Relaxed structures from a DFT study of MoOI4 adsorbed on Si-terminated hexagonal MoSi2(10-11)

They can include metastable forms and reference structures, such as a clean host or a free molecule. Learned potentials proposed many of the starting structures, and made any amorphous part.

A slab (I4Mo19OSi42), relaxed in rev-vdW-DF2 with the first 27 atoms held:
66
Lattice="10.3614 0 0 -1.1248 10.3002 0 0 0 25" pbc="T T F"
Si 4.466 0.665 6
Si 9.451 2.389 6.018
Si 7.545 4.098 6
Si 2.169 5.822 6.018
Si 0.262 7.532 6
Si 5.248 9.255 6.018
Si 1.502 1.751 6.596
Si 4.58 5.184 6.596
Si 7.659 8.617 6.596
Si 7.383 1.099 7.139
Mo 5.476 2.832 7.148
Si 0.1 4.532 7.139
Mo 8.555 6.265 7.148
Si 3.179 7.965 7.139
Mo 1.273 9.699 7.148
Mo 9.818 0.487 7.717
Mo 2.536 3.92 7.717
Mo 5.614 7.354 7.717
Si 3.408 1.566 8.296
Mo 8.417 3.292 8.287
Si 6.487 4.999 8.296
Mo 1.134 6.726 8.287
Si -0.796 8.433 8.296
Mo 4.213 10.159 8.287
Si 0.491 2.657 8.839
Si 3.57 6.09 8.839
Si 6.649 9.524 8.839
Si 1.391 0.36 9.381
Si 6.381 2.089 9.426
Si 4.468 3.786 9.373
Si 9.439 5.54 9.431
Si 7.54 7.23 9.377
Si 2.163 8.974 9.412
Si 8.801 1.458 10.029
Si 1.476 4.906 10.068
Si 4.571 8.334 10.069
Mo 2.358 2.539 10.48
Mo 5.415 5.952 10.498
Mo 8.514 9.405 10.479
Si 4.302 0.825 10.578
Si 7.373 4.254 10.573
Si 0.06 7.7 10.595
Mo 2.494 7.111 11.116
Mo 6.737 0.171 11.153
Mo 9.823 3.615 11.194
Mo 8.321 6.491 11.617
Mo 1.085 9.921 11.631
Si 3.4 4.748 11.673
Si 0.255 1.19 11.833
Mo 5.323 3.021 11.752
Si 6.48 8.132 11.884
Si 7.801 2.353 12.191
Si 0.294 5.868 12.304
Si 3.495 9.29 12.255
Si 4.481 6.947 12.72
Si 3.28 1.709 12.759
Si 1.425 3.431 12.763
Si 6.372 5.162 12.822
Si 9.364 8.597 12.842
Si 7.637 10.287 12.876
O 4.98 5.739 13.867
Mo 3.466 4.005 14.115
I 5.703 2.394 14.572
I 1.547 6.113 14.665
I 1.291 2.373 15.249
I 3.872 4.637 16.823

A slab (I4Mo19OSi42, net moment 0.6 μB), relaxed in rev-vdW-DF2 with the first 27 atoms held:
66
Lattice="10.3614 0 0 -1.1248 10.3002 0 0 0 25" pbc="T T F"
Si 4.466 0.665 6
Si 9.451 2.389 6.018
Si 7.545 4.098 6
Si 2.169 5.822 6.018
Si 0.262 7.532 6
Si 5.248 9.255 6.018
Si 1.502 1.751 6.596
Si 4.58 5.184 6.596
Si 7.659 8.617 6.596
Si 7.383 1.099 7.139
Mo 5.476 2.832 7.148
Si 0.1 4.532 7.139
Mo 8.555 6.265 7.148
Si 3.179 7.965 7.139
Mo 1.273 9.699 7.148
Mo 9.818 0.487 7.717
Mo 2.536 3.92 7.717
Mo 5.614 7.354 7.717
Si 3.408 1.566 8.296
Mo 8.417 3.292 8.287
Si 6.487 4.999 8.296
Mo 1.134 6.726 8.287
Si -0.796 8.433 8.296
Mo 4.213 10.159 8.287
Si 0.491 2.657 8.839
Si 3.57 6.09 8.839
Si 6.649 9.524 8.839
Si 1.386 0.358 9.357
Si 6.358 2.1 9.423
Si 4.461 3.791 9.378
Si 9.45 5.551 9.418
Si 7.55 7.242 9.386
Si 2.164 8.961 9.432
Si 8.752 1.473 10.051
Si 1.499 4.895 10.062
Si 4.568 8.332 10.061
Mo 2.328 2.521 10.509
Mo 5.448 5.973 10.466
Mo 8.519 9.429 10.499
Si 4.232 0.795 10.598
Si 7.345 4.279 10.583
Si 0.076 7.711 10.579
Mo 9.753 3.667 11.132
Mo 2.528 6.994 11.147
Mo 6.708 0.202 11.165
Mo 5.338 3.027 11.622
Mo 8.337 6.518 11.649
Mo 1.065 9.865 11.648
Si 0.3 1.299 11.701
Si 3.466 4.669 11.834
Si 6.362 8.116 11.879
Si 7.726 2.434 12.228
Si 0.391 5.816 12.222
Si 3.486 9.191 12.317
Si 1.418 3.49 12.674
Si 8.718 0.11 12.848
Si 6.259 5.213 12.883
Si 4.518 6.873 12.925
Si 9.043 8.529 12.987
Si 4.672 1.224 13.235
O 0.215 9.108 13.427
Mo 1.952 9.891 14.283
I 1.747 2.106 14.858
I 2.861 7.386 15.117
I 5.39 0.653 15.716
I 0.623 9.532 16.765

A slab (I4Mo19OSi42, net moment 0.7 μB), relaxed in rev-vdW-DF2 with the first 27 atoms held:
66
Lattice="10.3614 0 0 -1.1248 10.3002 0 0 0 25" pbc="T T F"
Si 4.466 0.665 6
Si 9.451 2.389 6.018
Si 7.545 4.098 6
Si 2.169 5.822 6.018
Si 0.262 7.532 6
Si 5.248 9.255 6.018
Si 1.502 1.751 6.596
Si 4.58 5.184 6.596
Si 7.659 8.617 6.596
Si 7.383 1.099 7.139
Mo 5.476 2.832 7.148
Si 0.1 4.532 7.139
Mo 8.555 6.265 7.148
Si 3.179 7.965 7.139
Mo 1.273 9.699 7.148
Mo 9.818 0.487 7.717
Mo 2.536 3.92 7.717
Mo 5.614 7.354 7.717
Si 3.408 1.566 8.296
Mo 8.417 3.292 8.287
Si 6.487 4.999 8.296
Mo 1.134 6.726 8.287
Si -0.796 8.433 8.296
Mo 4.213 10.159 8.287
Si 0.491 2.657 8.839
Si 3.57 6.09 8.839
Si 6.649 9.524 8.839
Si 1.4 0.369 9.405
Si 6.373 2.084 9.414
Si 4.472 3.794 9.354
Si 9.455 5.55 9.4
Si 7.547 7.242 9.365
Si 2.157 8.967 9.43
Si 1.488 4.902 10.046
Si 4.545 8.345 10.032
Si 8.773 1.458 10.087
Mo 2.371 2.57 10.467
Si 7.344 4.26 10.519
Mo 5.418 5.987 10.477
Si 4.293 0.832 10.585
Si 0.075 7.728 10.647
Mo 8.532 9.409 10.562
Mo 9.765 3.632 11.109
Mo 6.748 0.193 11.192
Mo 2.515 7.015 11.165
Mo 5.257 3.045 11.591
Mo 8.296 6.414 11.573
Mo 1.16 9.971 11.706
Si 3.391 4.678 11.788
Si 6.293 8.052 11.779
Si 0.268 1.262 11.853
Si 7.632 2.507 12.198
Si 0.347 5.799 12.192
Si 3.556 9.261 12.249
Si 1.32 3.34 12.732
Si 6.279 5.117 12.812
Si 4.536 6.841 12.903
Si 3.585 1.681 12.964
Si 7.436 10.273 12.974
Si 8.49 8.252 13.078
O 9.795 1.102 13.434
I 0.477 8.865 14.188
Mo 1.472 1.331 14.28
I 1.721 4.039 15.221
I 4.002 0.897 15.581
I 0.185 0.974 16.695

A slab (I4Mo19OSi42, net moment 0.9 μB), relaxed in rev-vdW-DF2 with the first 27 atoms held:
66
Lattice="10.3614 0 0 -1.1248 10.3002 0 0 0 25" pbc="T T F"
Si 4.466 0.665 6
Si 9.451 2.389 6.018
Si 7.545 4.098 6
Si 2.169 5.822 6.018
Si 0.262 7.532 6
Si 5.248 9.255 6.018
Si 1.502 1.751 6.596
Si 4.58 5.184 6.596
Si 7.659 8.617 6.596
Si 7.383 1.099 7.139
Mo 5.476 2.832 7.148
Si 0.1 4.532 7.139
Mo 8.555 6.265 7.148
Si 3.179 7.965 7.139
Mo 1.273 9.699 7.148
Mo 9.818 0.487 7.717
Mo 2.536 3.92 7.717
Mo 5.614 7.354 7.717
Si 3.408 1.566 8.296
Mo 8.417 3.292 8.287
Si 6.487 4.999 8.296
Mo 1.134 6.726 8.287
Si -0.796 8.433 8.296
Mo 4.213 10.159 8.287
Si 0.491 2.657 8.839
Si 3.57 6.09 8.839
Si 6.649 9.524 8.839
Si 1.392 0.361 9.351
Si 4.469 3.797 9.379
Si 9.438 5.537 9.405
Si 7.538 7.238 9.374
Si 2.183 8.965 9.405
Si 6.347 2.091 9.464
Si 8.698 1.488 10.062
Si 1.49 4.913 10.062
Si 4.567 8.337 10.102
Mo 2.351 2.549 10.531
Si 7.348 4.229 10.548
Mo 5.444 5.967 10.467
Si 0.107 7.664 10.491
Mo 8.489 9.412 10.536
Si 4.223 0.85 10.632
Mo 9.784 3.659 11.116
Mo 6.623 0.165 11.21
Mo 2.539 7.041 11.206
Mo 8.363 6.477 11.597
Mo 1.018 9.877 11.596
Si 0.271 1.324 11.698
Mo 5.354 3.106 11.689
Si 3.382 4.678 11.785
Si 6.453 8.085 11.837
Si 0.399 5.896 12.249
Si 3.284 9.188 12.303
Si 8.71 0.362 12.608
Si 7.891 2.946 12.645
Si -0.79 8.416 12.706
Si 1.392 3.588 12.844
Si 6.377 5.269 12.797
Si 4.609 6.866 12.855
Si 2.347 1.482 13.075
O 4.486 9.978 13.126
Mo 6.773 1.102 14.003
I 4.491 2.618 14.302
I 7.688 9.57 14.969
I 8.076 3.216 15.419
I 5.725 0.168 16.472
